Relaxed crystal structures

Sm2Te3 (Pnma), relaxed in r2SCAN+rVV10:
{"group": "Pnma", "cell": {"a": 12.142, "b": 4.348, "c": 11.895}, "sites": [["Sm", "4c", 0.0172, 0.25, 0.1877], ["Sm", "4c", 0.1961, 0.25, 0.4979], ["Te", "4c", 0.1186, 0.25, 0.9431], ["Te", "4c", 0.2756, 0.25, 0.1969], ["Te", "4c", 0.4571, 0.25, 0.8763]]}

Tl2Te3 (Cc), relaxed in r2SCAN+rVV10:
{"group": "Cc", "cell": {"a": 12.005, "b": 6.732, "c": 10.298, "beta": 123}, "sites": [["Tl", "4a", 0, 0.0127, 0], ["Tl", "4a", 0.0747, 0.4112, 0.7403], ["Te", "4a", 0.266, 0.2326, 0.5206], ["Te", "4a", 0.2852, 0.3537, 0.1375], ["Te", "4a", 0.3308, 0.0511, 0.8013]]}
